Relaxed point defects in GeSb2O7 (C2/c)

Each is one defect in a periodic cell, named by the atoms that it adds and removes. Nearby atoms may have rearranged, and its site needn't be the most stable one. Unless it was free, the lattice is the bulk crystal's, which may come from another functional.

One O vacancy (Ge8O55Sb16, charge +2), loosely relaxed in r2SCAN:
79
Lattice="8.4174 2.3547 5.4591 8.5956 2.3547 -5.3271 -0.0891 9.4189 5.3931" pbc="T T T"
Sb 10.572 3.398 -3.598
O 7.413 2.086 -3.289
O 9.756 2.812 -2.014
O 4.926 2.014 -1.579
Sb 6.85 5.921 -1.594
O 13.432 4.356 -1.464
O 8.559 5.031 -1.442
Sb 10.213 5.932 -0.972
O 12.138 6.708 -1.012
O 7.309 2.804 -0.592
O 7.31 7.479 -0.583
O 2.578 1.975 0.048
O 11.007 4.314 0.047
O 5.983 5.065 0.04
Ge 4.266 5.881 0.057
O 11.012 9.099 0.098
O 9.691 6.62 0.707
O 9.663 11.489 0.707
Sb 6.803 3.474 1.106
Sb 14.991 5.766 1.088
O 4.879 7.427 1.145
Sb 6.8 8.186 1.102
O 4.889 2.718 1.151
O 13.223 5.019 1.223
O 8.477 4.373 1.416
O 8.474 9.093 1.41
O 3.607 5.075 1.631
Sb 10.158 3.478 1.706
O 12.066 7.435 1.676
Sb 10.144 8.186 1.722
O 7.271 6.629 2.122
O 15.759 8.906 2.137
O 2.527 2.714 2.713
Ge 4.238 3.564 2.734
O 2.486 7.446 2.716
Ge 4.207 8.25 2.722
O 5.934 9.097 2.717
O 5.95 4.343 2.759
O 10.956 5.074 2.803
Ge 12.637 5.91 2.831
O 14.384 6.689 2.778
O 10.994 9.8 2.755
Ge 12.77 10.5 2.817
O 14.476 11.35 2.837
O 9.656 2.81 3.404
O 1.169 5.148 3.357
O 9.655 7.492 3.419
Sb 6.749 5.94 3.799
O 4.823 6.713 3.843
Sb 6.77 10.673 3.772
O 13.334 9.025 3.911
O 8.444 9.777 4.043
O 8.403 5.042 4.281
O 3.557 9.077 4.309
O 12.049 11.396 4.34
Sb 10.106 5.939 4.445
O 12.034 6.703 4.409
Sb 1.624 8.326 4.353
Sb 10.13 10.613 4.411
O 7.222 2.819 4.838
O 7.218 7.5 4.802
O 5.842 5.073 5.437
Ge 4.123 5.922 5.414
O 5.928 9.797 5.422
Ge 4.24 10.601 5.381
Ge 12.62 12.879 5.448
O 10.953 9.032 5.473
O 14.387 12.157 5.52
O 9.598 11.344 6.067
O 9.633 6.566 6.173
O 4.798 7.399 6.536
Sb 6.728 8.175 6.496
O 8.408 9.057 6.802
O 3.659 9.722 6.997
O 11.983 12.109 7.05
Sb 10.094 8.19 7.13
O 7.177 11.338 7.529
Sb 6.661 10.625 9.197
O 8.358 9.791 9.547

One Sb vacancy (Ge8O56Sb15, charge -5), loosely relaxed in r2SCAN:
79
Lattice="8.4174 2.3547 5.4591 8.5956 2.3547 -5.3271 -0.0891 9.4189 5.3931" pbc="T T T"
O 8.571 4.369 -3.915
Sb 10.259 3.512 -3.673
O 9.802 2.77 -1.987
O 4.891 1.993 -1.553
Sb 6.834 5.867 -1.558
O 13.287 4.364 -1.506
O 8.559 5.042 -1.284
Sb 10.246 5.914 -0.986
O 12.122 6.744 -1.022
O 7.255 2.822 -0.604
O 7.322 7.385 -0.509
Ge 4.233 1.182 0.042
O 2.516 2.014 -0.007
O 11.058 4.343 0.057
O 5.99 5.014 0.086
Ge 4.303 5.862 0.085
O 11.045 9.049 0.08
O 9.742 6.626 0.698
O 9.723 11.38 0.713
Sb 15.346 5.746 1.047
O 4.827 2.714 1.138
Sb 6.755 8.291 1.054
Sb 6.879 3.31 1.234
O 13.368 5.073 1.221
O 4.861 7.41 1.173
O 8.522 4.386 1.372
O 8.486 9.068 1.448
O 3.59 5.062 1.622
Sb 10.21 3.509 1.675
O 12.099 7.419 1.694
Sb 10.18 8.213 1.671
O 7.24 6.754 2.17
O 15.752 8.981 2.233
O 7.259 11.342 2.171
O 2.448 2.759 2.658
O 5.909 4.405 2.734
O 11.013 5.117 2.746
O 2.49 7.458 2.663
Ge 4.177 8.283 2.746
Ge 4.281 3.428 2.809
Ge 12.751 5.9 2.777
O 14.465 6.678 2.778
O 5.914 9.052 2.816
O 11.005 9.779 2.757
Ge 12.742 10.594 2.789
O 14.365 11.339 2.822
O 1.164 5.095 3.314
O 9.74 2.91 3.395
O 9.714 7.52 3.379
Sb 6.71 5.979 3.817
O 4.789 6.744 3.826
Sb 6.737 10.646 3.834
O 13.33 8.996 3.938
O 8.433 5.141 4.102
O 8.452 9.787 4.116
Sb 1.417 8.319 4.287
O 3.484 9.071 4.321
Sb 10.151 5.95 4.391
O 12.07 6.694 4.378
Sb 10.165 10.623 4.41
O 12.062 11.364 4.375
O 7.179 2.779 4.73
O 7.15 7.508 4.918
O 5.846 5.121 5.432
Ge 4.154 5.922 5.428
O 5.854 9.789 5.445
Ge 12.821 12.957 5.415
O 10.969 9.036 5.453
O 14.392 12.135 5.618
O 9.65 6.663 6.067
O 9.639 11.355 6.07
O 4.75 7.389 6.517
Sb 6.694 8.255 6.63
O 8.445 9.05 6.739
O 3.469 9.791 6.993
Sb 10.115 8.209 7.129
O 12.011 12.145 7.057
O 7.207 11.242 7.567
O 8.389 9.631 9.476

One Sb vacancy (Ge8O56Sb15, charge -4, atomic moments summing to 0.8 μB), loosely relaxed in r2SCAN:
79
Lattice="8.4174 2.3547 5.4591 8.5956 2.3547 -5.3271 -0.0891 9.4189 5.3931" pbc="T T T"
O 8.563 4.353 -3.956
Sb 10.257 3.514 -3.673
O 9.796 2.78 -1.988
Sb 6.828 5.871 -1.565
O 4.9 1.994 -1.544
O 13.299 4.387 -1.495
O 8.551 5.042 -1.293
Sb 10.227 5.929 -0.986
O 12.109 6.754 -1.023
O 7.268 2.787 -0.55
O 7.321 7.401 -0.529
Ge 4.244 1.185 0.049
O 2.527 2.017 0.001
O 11.052 4.35 0.055
O 5.988 5.019 0.088
Ge 4.292 5.861 0.08
O 11.029 9.054 0.068
O 9.73 6.63 0.701
O 9.738 11.372 0.718
Sb 15.338 5.733 1.031
Sb 6.751 8.29 1.046
O 4.854 2.715 1.159
Sb 6.859 3.357 1.242
O 13.374 5.076 1.215
O 4.855 7.406 1.172
O 8.516 4.384 1.39
O 8.487 9.072 1.417
O 3.585 5.059 1.622
Sb 10.213 3.509 1.673
O 12.094 7.422 1.682
Sb 10.174 8.212 1.682
O 7.24 6.746 2.15
O 15.753 8.966 2.221
O 7.268 11.358 2.178
O 2.435 2.774 2.66
O 11.015 5.114 2.747
O 2.485 7.455 2.676
Ge 4.183 8.281 2.734
Ge 4.26 3.438 2.815
O 5.92 4.389 2.756
Ge 12.753 5.902 2.777
O 14.465 6.674 2.78
O 5.918 9.046 2.817
O 11.002 9.778 2.757
Ge 12.738 10.588 2.787
O 14.361 11.334 2.811
O 1.147 5.142 3.331
O 9.756 2.901 3.399
O 9.699 7.51 3.381
Sb 6.718 5.998 3.808
O 4.794 6.731 3.826
Sb 6.738 10.641 3.831
O 13.326 8.996 3.938
O 8.424 5.126 4.104
O 8.454 9.784 4.106
Sb 1.489 8.328 4.305
O 3.508 9.064 4.324
Sb 10.148 5.943 4.39
O 12.067 6.693 4.376
Sb 10.159 10.63 4.407
O 12.057 11.367 4.369
O 7.237 2.632 4.74
O 7.154 7.515 4.908
O 5.862 5.083 5.41
Ge 4.154 5.911 5.422
Ge 12.805 12.95 5.408
O 10.962 9.038 5.456
O 5.869 9.801 5.464
O 14.379 12.135 5.621
O 9.637 6.658 6.066
O 9.638 11.353 6.075
O 4.747 7.375 6.509
Sb 6.688 8.235 6.622
O 8.429 9.056 6.759
O 3.473 9.798 6.996
Sb 10.106 8.204 7.116
O 12.011 12.146 7.055
O 7.261 11.261 7.593
O 8.332 9.759 9.47

One Ge vacancy (Ge7O56Sb16, charge -4), loosely relaxed in r2SCAN:
79
Lattice="8.4174 2.3547 5.4591 8.5956 2.3547 -5.3271 -0.0891 9.4189 5.3931" pbc="T T T"
O 8.632 4.299 -3.962
Sb 10.433 3.462 -3.77
O 9.789 2.822 -2.054
O 4.918 2.044 -1.708
Sb 6.818 5.974 -1.608
O 13.435 4.33 -1.462
O 8.51 5.101 -1.293
Sb 10.229 5.926 -1.018
O 12.157 6.708 -1.009
O 7.288 2.811 -0.55
O 7.291 7.505 -0.547
O 2.465 2.012 -0.035
O 5.968 5.125 0.042
O 11.03 4.35 0.052
Ge 12.791 8.243 0.135
O 11.046 8.999 0.084
O 9.723 6.62 0.672
O 9.726 11.312 0.676
Sb 6.733 3.478 1.128
O 13.393 5.1 1.136
O 4.857 7.417 1.136
Sb 6.785 8.198 1.144
O 4.887 2.864 1.229
Sb 15.36 5.804 1.22
O 8.454 4.347 1.402
O 8.504 9.024 1.419
O 3.577 5.122 1.598
Sb 10.166 3.505 1.707
O 12.112 7.391 1.686
Sb 10.196 8.151 1.735
O 7.236 6.633 2.137
O 15.769 9.067 2.191
O 7.227 11.304 2.183
O 2.444 7.389 2.623
O 2.517 2.757 2.701
Ge 4.232 3.563 2.736
O 10.977 5.095 2.718
Ge 4.186 8.206 2.718
O 5.975 4.381 2.831
Ge 12.765 5.812 2.81
O 14.46 6.747 2.794
O 5.903 9.014 2.751
O 10.972 9.733 2.791
Ge 12.667 10.668 2.777
O 14.455 11.383 2.868
O 1.182 5.137 3.315
O 9.651 2.761 3.358
O 9.663 7.413 3.394
Sb 6.764 5.919 3.837
O 4.842 6.649 3.855
O 13.319 9.088 3.898
Sb 6.582 10.66 3.897
O 8.443 5.046 4.097
O 8.383 9.825 4.087
O 3.531 8.906 4.224
O 12.05 6.731 4.344
Sb 1.686 8.292 4.325
Sb 10.072 10.676 4.363
Sb 10.165 5.854 4.451
O 12.04 11.378 4.45
O 7.215 2.751 4.844
O 7.238 7.457 4.837
O 10.92 9.06 5.42
O 5.916 5.064 5.492
Ge 12.641 8.237 5.45
O 5.953 9.756 5.488
O 14.403 12.13 5.534
Ge 12.671 12.949 5.489
O 9.6 6.666 6.076
O 9.622 11.372 6.068
Sb 6.67 8.27 6.462
O 4.786 7.392 6.569
O 8.393 9.078 6.815
O 11.996 12.15 7.047
Sb 10.072 8.206 7.074
O 3.501 9.726 7.161
O 7.184 11.363 7.553
Sb 6.67 10.618 9.205
O 8.382 9.777 9.51

One Ge vacancy (Ge7O56Sb16, charge -3, atomic moments summing to 0.9 μB), loosely relaxed in r2SCAN:
79
Lattice="8.4174 2.3547 5.4591 8.5956 2.3547 -5.3271 -0.0891 9.4189 5.3931" pbc="T T T"
O 8.615 4.313 -3.959
Sb 10.403 3.5 -3.763
O 9.793 2.817 -2.058
O 4.925 2.063 -1.693
Sb 6.827 5.969 -1.604
O 13.435 4.329 -1.463
O 8.512 5.088 -1.292
Sb 10.224 5.926 -1.012
O 12.154 6.706 -1.008
O 7.252 2.805 -0.56
O 7.294 7.505 -0.552
O 2.47 2.017 -0.028
O 5.967 5.115 0.044
O 11.031 4.349 0.053
Ge 12.789 8.244 0.128
O 11.047 9.009 0.082
O 9.721 6.62 0.678
O 9.763 11.319 0.686
Sb 6.732 3.482 1.139
O 13.389 5.095 1.15
O 4.861 7.418 1.134
Sb 6.791 8.198 1.138
O 4.884 2.846 1.237
Sb 15.35 5.809 1.219
O 8.453 4.346 1.394
O 8.502 9.037 1.418
O 3.577 5.114 1.598
Sb 10.163 3.505 1.705
O 12.107 7.402 1.681
Sb 10.188 8.156 1.73
O 7.238 6.635 2.135
O 15.764 9.062 2.191
O 7.221 11.308 2.185
O 2.449 7.388 2.622
O 2.519 2.751 2.706
Ge 4.231 3.569 2.742
O 10.984 5.09 2.724
Ge 4.187 8.201 2.711
O 5.9 9.019 2.747
O 5.97 4.382 2.831
Ge 12.748 5.845 2.793
O 14.451 6.745 2.797
O 10.981 9.735 2.789
Ge 12.684 10.634 2.792
O 14.448 11.389 2.861
O 1.181 5.135 3.318
O 9.652 2.763 3.36
O 9.667 7.417 3.394
Sb 6.767 5.922 3.836
O 4.842 6.656 3.855
O 13.324 9.078 3.904
Sb 6.613 10.623 3.889
O 8.44 5.04 4.096
O 8.4 9.811 4.085
O 3.534 8.924 4.216
O 12.05 6.726 4.345
Sb 1.686 8.287 4.315
Sb 10.155 5.857 4.449
Sb 10.081 10.67 4.366
O 12.043 11.384 4.435
O 7.242 7.46 4.836
O 7.227 2.746 4.852
O 10.926 9.06 5.424
O 5.91 5.064 5.488
Ge 12.643 8.236 5.457
O 5.949 9.752 5.481
O 14.401 12.131 5.532
Ge 12.671 12.949 5.489
O 9.595 6.664 6.077
O 9.609 11.378 6.06
Sb 6.681 8.268 6.463
O 4.786 7.397 6.567
O 8.396 9.085 6.815
O 11.997 12.15 7.048
Sb 10.069 8.203 7.076
O 3.492 9.706 7.148
O 7.184 11.362 7.552
Sb 6.673 10.619 9.207
O 8.384 9.778 9.518

One interstitial O atom (Ge8O57Sb16, charge -2), loosely relaxed in r2SCAN:
81
Lattice="8.4174 2.3547 5.4591 8.5956 2.3547 -5.3271 -0.0891 9.4189 5.3931" pbc="T T T"
O 8.47 4.323 -3.947
O 11.27 4.856 -2.261
O 9.766 2.79 -2.122
O 4.943 1.969 -1.574
Sb 6.838 5.911 -1.587
O 13.504 4.338 -1.418
O 8.532 5.054 -1.27
Sb 10.24 5.912 -0.963
O 12.158 6.732 -0.983
O 7.281 2.783 -0.575
O 7.303 7.471 -0.564
O 2.562 1.539 -0.406
O 5.97 5.079 0.064
O 11.044 9.034 0.087
O 11.057 4.349 0.163
O 9.702 6.641 0.681
O 9.737 11.341 0.755
O 4.83 2.736 1.14
O 2.006 3.18 1.052
Sb 6.773 3.479 1.112
O 4.899 7.408 1.133
Sb 6.821 8.182 1.124
O 13.358 5.05 1.23
Sb 15.259 5.795 1.19
O 8.462 4.342 1.443
Sb 1.697 1.28 1.53
O 8.503 9.038 1.473
O 3.558 5.121 1.608
O 12.116 7.412 1.684
Sb 10.203 8.164 1.732
Sb 10.183 3.506 1.752
O 7.244 6.606 2.132
O 7.225 11.286 2.115
O 15.75 8.965 2.181
Ge 4.192 3.526 2.745
O 2.468 7.416 2.708
Ge 4.217 8.17 2.708
O 5.929 9.028 2.743
O 5.914 4.332 2.759
O 10.97 5.092 2.789
Ge 12.672 5.862 2.826
O 14.401 6.673 2.841
O 11.021 9.776 2.77
Ge 12.719 10.628 2.756
O 14.447 11.382 2.835
O 1.184 5.054 3.265
O 9.728 7.388 3.354
Sb 6.749 5.91 3.82
O 4.798 6.612 3.783
Sb 6.761 10.619 3.812
O 13.344 9.057 3.905
O 8.434 5.07 4.171
O 8.457 9.772 4.158
O 3.623 8.913 4.294
O 12.056 6.7 4.421
Sb 1.654 8.313 4.392
Sb 10.139 10.708 4.36
O 12.068 11.448 4.351
Sb 10.116 5.937 4.627
O 6.954 7.578 4.744
O 7.231 2.761 4.843
Ge 4.174 5.887 5.422
Ge 4.173 10.539 5.38
O 5.881 5.066 5.46
Ge 12.656 8.26 5.48
O 11.007 9.17 5.472
O 5.903 9.813 5.466
O 14.408 12.104 5.536
Ge 12.677 12.927 5.499
O 9.19 7.31 5.703
O 9.629 11.411 6.04
O 4.797 7.424 6.534
Sb 6.764 8.2 6.516
O 8.318 9.204 7.03
O 3.542 9.786 6.997
Sb 10.043 8.26 7.087
O 12.016 12.091 7.083
O 7.094 11.343 7.527
O 9.476 12.073 8.705
Sb 6.699 10.612 9.223
O 8.375 9.754 9.617

One interstitial O atom (Ge8O57Sb16, charge -1, atomic moments summing to 0.9 μB), loosely relaxed in r2SCAN:
81
Lattice="8.4174 2.3547 5.4591 8.5956 2.3547 -5.3271 -0.0891 9.4189 5.3931" pbc="T T T"
O 8.478 4.334 -3.939
Sb 10.27 3.611 -3.763
O 11.246 4.876 -2.348
O 9.75 2.786 -2.095
O 4.94 1.965 -1.558
Sb 6.836 5.913 -1.578
O 13.491 4.346 -1.426
O 8.533 5.053 -1.268
Sb 10.238 5.909 -0.968
O 12.15 6.721 -0.99
O 7.29 2.779 -0.57
O 7.304 7.475 -0.564
O 2.579 1.616 -0.301
O 11.049 4.339 0.133
O 5.966 5.071 0.066
O 11.041 9.035 0.078
O 9.708 6.637 0.687
O 9.731 11.348 0.748
O 1.926 3.284 0.97
O 4.832 2.732 1.147
Sb 6.779 3.477 1.115
O 4.888 7.413 1.142
Sb 6.813 8.181 1.124
O 13.358 5.053 1.228
Sb 15.264 5.797 1.187
O 8.472 4.34 1.436
O 8.498 9.045 1.456
O 3.563 5.116 1.616
Sb 10.18 3.482 1.727
O 12.111 7.415 1.684
Sb 10.198 8.175 1.724
O 7.248 6.609 2.133
O 7.225 11.289 2.115
O 15.733 8.962 2.187
O 2.474 7.433 2.712
Ge 4.222 8.195 2.719
O 5.931 9.032 2.749
Ge 4.214 3.523 2.761
O 5.922 4.336 2.759
O 10.979 5.084 2.776
Ge 12.7 5.862 2.821
O 14.413 6.672 2.841
O 11.015 9.773 2.77
Ge 12.717 10.617 2.774
O 14.447 11.387 2.84
O 9.608 2.706 3.347
O 1.172 5.046 3.251
O 9.705 7.428 3.372
Sb 6.742 5.92 3.822
O 4.803 6.633 3.805
Sb 6.762 10.62 3.812
O 13.336 9.053 3.912
O 8.457 9.762 4.147
O 8.432 5.061 4.155
O 3.611 8.949 4.302
O 12.053 6.691 4.402
Sb 1.654 8.314 4.39
Sb 10.135 10.696 4.361
O 12.061 11.435 4.361
Sb 10.137 5.908 4.499
O 7.236 2.763 4.841
O 7.02 7.57 4.762
Ge 4.173 5.886 5.429
Ge 4.201 10.536 5.415
O 5.882 5.063 5.459
Ge 12.66 8.254 5.488
O 10.978 9.125 5.465
O 5.915 9.802 5.474
O 14.405 12.11 5.532
Ge 12.678 12.928 5.496
O 9.192 7.17 5.781
O 9.629 11.371 6.055
O 4.788 7.428 6.539
Sb 6.735 8.194 6.526
O 8.335 9.175 6.961
O 3.53 9.779 7.009
Sb 10.065 8.278 7.104
O 12.015 12.103 7.079
O 7.112 11.342 7.531
Sb 6.694 10.618 9.224
O 8.383 9.757 9.576

One interstitial Sb atom (Ge8O56Sb17, charge +5), loosely relaxed in r2SCAN:
81
Lattice="8.4174 2.3547 5.4591 8.5956 2.3547 -5.3271 -0.0891 9.4189 5.3931" pbc="T T T"
O 8.635 4.196 -4.166
Sb 10.439 3.507 -3.427
O 9.642 2.743 -1.949
O 4.893 1.977 -1.54
O 13.432 4.371 -1.492
Sb 6.882 5.98 -1.54
O 8.598 5.102 -1.355
O 12.175 6.719 -0.982
Sb 10.226 6.049 -0.945
O 7.302 2.823 -0.596
O 7.348 7.568 -0.585
O 2.344 1.978 -0.046
O 11.054 4.387 0
O 6.018 5.132 0.1
Ge 4.324 5.965 0.121
O 11.089 9.005 0.137
Ge 12.807 8.205 0.165
O 9.707 6.624 0.775
O 4.841 2.718 1.147
Sb 6.772 3.489 1.081
Sb 6.859 8.262 1.108
O 13.314 5.095 1.232
O 4.91 7.483 1.157
Sb 15.124 5.877 1.32
O 8.543 9.153 1.398
O 8.459 4.364 1.497
Sb 10.189 3.571 1.58
O 3.598 5.088 1.626
O 12.093 7.423 1.74
Sb 10.172 8.202 1.755
O 7.312 6.678 2.106
O 7.243 11.372 2.111
O 15.777 8.934 2.184
O 2.537 7.455 2.596
O 2.496 2.811 2.72
Ge 4.235 3.594 2.738
Ge 4.237 8.341 2.682
O 5.957 9.085 2.748
O 10.98 9.832 2.744
O 5.956 4.365 2.762
O 10.948 5.106 2.837
Ge 12.679 5.87 2.841
Ge 12.74 10.484 2.845
O 14.419 11.351 2.791
O 14.395 6.723 2.91
O 1.243 5.314 3.415
O 9.611 7.629 3.459
Sb 6.619 6.038 3.728
Sb 6.775 10.652 3.822
O 4.774 6.731 3.873
O 8.505 5.203 4.047
O 13.356 9.073 3.959
O 8.434 9.755 4.137
Sb 1.741 7.974 4.29
O 3.516 9.039 4.283
O 12.028 11.441 4.335
O 12.128 6.741 4.422
Sb 10.258 6.196 4.456
Sb 10.127 10.597 4.451
O 7.115 2.814 4.846
Sb 8.902 3.506 4.803
O 7.265 7.457 4.806
Ge 4.205 10.552 5.405
Ge 12.661 12.947 5.448
O 5.932 5.075 5.459
O 10.964 9.019 5.458
O 5.899 9.767 5.451
O 14.398 12.188 5.5
O 1.177 9.135 5.825
O 9.63 11.356 6.116
O 9.589 6.604 6.161
Sb 6.726 8.144 6.486
O 4.789 7.394 6.552
O 8.377 9.075 6.845
O 3.525 9.784 6.98
Sb 10.077 8.204 7.098
O 12 12.2 7.055
O 7.2 11.411 7.576
O 9.63 12.072 8.703
Sb 6.573 10.535 9.111
O 8.322 9.877 9.58

One interstitial Sb atom (Ge8O56Sb17, charge +3), loosely relaxed in r2SCAN:
81
Lattice="8.4174 2.3547 5.4591 8.5956 2.3547 -5.3271 -0.0891 9.4189 5.3931" pbc="T T T"
O 8.505 4.319 -3.9
Sb 10.228 3.453 -3.707
O 9.737 2.839 -1.981
O 4.906 1.991 -1.563
O 13.425 4.374 -1.553
O 8.503 5.234 -1.097
Sb 10.401 5.914 -1.108
O 12.206 6.705 -1.027
O 7.327 2.833 -0.648
O 7.229 7.37 -0.375
O 2.492 1.944 -0.024
Ge 12.709 3.578 0.031
O 11.002 4.357 0.087
O 6.143 5.087 0.133
Ge 12.777 8.272 0.133
O 11.039 9.026 0.09
Sb 8.004 5.922 0.696
O 9.795 6.634 0.696
O 9.665 11.296 0.719
O 4.793 2.674 1.099
Sb 6.658 3.249 1.063
Sb 15.291 5.737 1.127
O 13.342 5.045 1.163
O 4.915 7.453 1.178
Sb 6.704 8.545 1.168
O 8.543 8.998 1.352
O 8.424 4.233 1.485
O 3.612 5.094 1.617
O 12.094 7.412 1.685
Sb 10.299 3.392 1.803
Sb 10.269 8.309 1.817
O 7.172 11.176 2.024
O 7.224 6.784 2.209
O 2.529 2.707 2.617
Ge 4.243 3.564 2.684
O 5.971 4.323 2.7
O 2.462 7.414 2.716
O 10.972 5.065 2.769
Ge 12.69 5.834 2.779
O 14.417 6.603 2.771
Ge 4.183 8.165 2.769
O 11.007 9.861 2.8
Ge 12.705 10.695 2.764
O 14.46 11.377 2.833
O 5.881 9.053 2.866
O 9.613 2.738 3.425
O 1.18 5.128 3.352
O 9.656 7.449 3.371
Sb 15.09 8.301 3.56
Sb 6.755 10.655 3.807
Sb 6.748 5.864 3.934
O 4.837 6.666 3.855
O 13.296 9.108 3.911
O 8.481 5.072 4.053
O 8.449 9.783 4.079
O 3.508 9.021 4.311
O 12.096 6.722 4.38
Sb 1.563 8.226 4.363
Sb 10.111 10.696 4.438
O 12.037 11.47 4.37
Sb 10.166 5.944 4.455
O 7.22 2.807 4.736
O 7.204 7.514 4.77
Ge 4.095 10.53 5.348
O 14.332 12.205 5.434
O 5.875 5.044 5.514
Ge 12.656 8.305 5.517
O 10.944 9.088 5.474
O 5.874 9.841 5.454
O 9.634 6.611 6.132
O 9.566 11.395 6.109
Sb 6.722 8.276 6.438
O 4.816 7.41 6.568
O 8.418 9.107 6.771
O 3.484 9.762 6.972
Sb 10.068 8.203 7.102
O 12.056 12.1 7.058
O 7.301 6.704 7.397
O 7.219 11.229 7.448
Sb 6.657 10.65 9.149
O 8.285 9.705 9.531

One interstitial Sb atom (Ge8O56Sb17, charge +4, atomic moments summing to 0.9 μB), loosely relaxed in r2SCAN:
81
Lattice="8.4174 2.3547 5.4591 8.5956 2.3547 -5.3271 -0.0891 9.4189 5.3931" pbc="T T T"
O 8.622 4.198 -4.166
Sb 10.437 3.5 -3.405
O 9.637 2.737 -1.92
O 4.896 1.981 -1.545
O 13.43 4.373 -1.492
Sb 6.88 5.981 -1.547
O 8.598 5.107 -1.358
O 12.177 6.73 -0.976
Sb 10.228 6.05 -0.939
O 7.298 2.823 -0.602
O 7.35 7.565 -0.589
O 2.353 1.984 -0.053
O 11.053 4.389 0.003
O 6.018 5.134 0.094
Ge 4.324 5.967 0.114
O 11.094 9.003 0.146
Ge 12.81 8.207 0.165
O 9.707 6.625 0.78
O 4.837 2.714 1.146
Sb 6.767 3.49 1.074
Sb 6.858 8.267 1.101
O 13.316 5.089 1.229
O 4.912 7.48 1.151
Sb 15.123 5.878 1.315
O 8.548 9.15 1.393
O 8.453 4.364 1.485
Sb 10.184 3.572 1.583
O 3.6 5.088 1.625
O 12.095 7.418 1.745
Sb 10.176 8.201 1.761
O 7.312 6.686 2.101
O 7.242 11.372 2.109
O 15.78 8.939 2.18
O 2.538 7.451 2.594
O 2.502 2.819 2.733
Ge 4.236 3.596 2.741
Ge 4.237 8.338 2.683
O 5.958 9.084 2.745
O 10.977 9.831 2.749
O 5.955 4.368 2.758
O 10.953 5.108 2.832
Ge 12.681 5.87 2.842
Ge 12.734 10.498 2.835
O 14.422 11.349 2.789
O 14.396 6.725 2.911
O 1.245 5.316 3.422
O 9.615 7.624 3.463
Sb 6.622 6.041 3.723
Sb 6.774 10.65 3.819
O 4.777 6.741 3.866
O 8.502 5.203 4.043
O 13.355 9.082 3.951
O 8.429 9.752 4.142
Sb 1.733 7.965 4.291
O 3.513 9.042 4.281
O 12.026 11.442 4.341
O 12.13 6.75 4.425
Sb 10.263 6.189 4.46
Sb 10.123 10.59 4.462
O 7.121 2.806 4.838
Sb 8.907 3.509 4.811
O 7.267 7.459 4.805
O 5.928 5.077 5.448
O 5.898 9.767 5.448
Ge 4.196 10.549 5.403
O 10.964 9.018 5.46
O 14.397 12.185 5.5
Ge 12.66 12.943 5.452
O 1.184 9.134 5.828
O 9.631 11.351 6.127
O 9.591 6.605 6.167
O 4.794 7.389 6.548
Sb 6.727 8.149 6.482
O 8.382 9.073 6.845
O 3.532 9.765 6.992
Sb 10.08 8.203 7.103
O 12 12.193 7.056
O 7.194 11.412 7.565
O 9.626 12.071 8.706
Sb 6.572 10.538 9.105
O 8.312 9.871 9.576

One interstitial Ge atom (Ge9O56Sb16, charge +4), loosely relaxed in r2SCAN:
81
Lattice="8.4174 2.3547 5.4591 8.5956 2.3547 -5.3271 -0.0891 9.4189 5.3931" pbc="T T T"
O 8.521 4.341 -3.896
Sb 10.236 3.457 -3.717
O 9.753 2.84 -1.989
Sb 6.695 5.922 -1.781
O 4.908 1.99 -1.562
O 13.425 4.357 -1.525
Sb 10.362 5.923 -1.082
O 8.459 5.227 -1.035
O 12.188 6.695 -1.031
O 7.319 2.83 -0.636
O 7.301 7.296 -0.345
O 2.502 1.958 -0.026
Ge 12.731 3.562 0.052
O 11.009 4.36 0.071
O 6.128 5.109 0.103
Ge 12.772 8.262 0.123
O 11.028 9.018 0.076
Ge 8.05 5.929 0.698
O 9.743 6.608 0.695
O 9.677 11.303 0.7
O 4.813 2.696 1.115
Sb 6.685 3.308 1.069
Sb 15.296 5.771 1.145
O 13.355 5.064 1.185
O 4.903 7.447 1.171
Sb 6.711 8.436 1.162
O 8.406 4.319 1.449
O 8.509 9.031 1.37
O 3.611 5.091 1.608
O 12.08 7.411 1.669
Sb 10.26 3.435 1.768
Sb 10.237 8.285 1.78
O 7.266 6.716 2.137
O 7.196 11.233 2.059
O 15.855 9.03 2.158
O 2.514 2.712 2.645
Ge 4.234 3.553 2.696
O 5.959 4.33 2.701
O 2.464 7.416 2.704
O 10.973 5.076 2.761
Ge 12.698 5.851 2.783
O 14.425 6.649 2.795
Ge 4.184 8.184 2.756
O 5.898 9.042 2.831
O 11.011 9.836 2.787
Ge 12.698 10.69 2.754
O 14.456 11.372 2.837
O 1.163 5.121 3.337
O 9.616 2.765 3.401
O 9.654 7.468 3.368
O 4.838 6.663 3.844
Sb 6.758 10.648 3.809
Sb 6.747 5.876 3.878
O 13.329 9.082 3.937
O 8.466 5.062 4.056
O 8.455 9.78 4.088
Sb 1.572 8.248 4.34
O 3.515 9.024 4.297
Sb 10.15 5.946 4.435
O 12.088 6.714 4.375
Sb 10.121 10.691 4.426
O 12.052 11.448 4.367
O 7.218 2.803 4.763
O 7.209 7.492 4.786
Ge 4.111 10.543 5.353
O 5.881 5.057 5.485
Ge 12.657 8.28 5.513
O 10.952 9.083 5.47
O 5.877 9.822 5.451
O 14.364 12.167 5.466
O 9.626 6.614 6.117
O 9.564 11.406 6.094
Sb 6.711 8.235 6.459
O 4.804 7.412 6.564
O 8.399 9.088 6.784
O 3.49 9.777 6.968
O 12.035 12.121 7.049
Sb 10.071 8.202 7.091
O 7.21 11.269 7.466
Sb 6.659 10.651 9.164
O 8.299 9.71 9.515
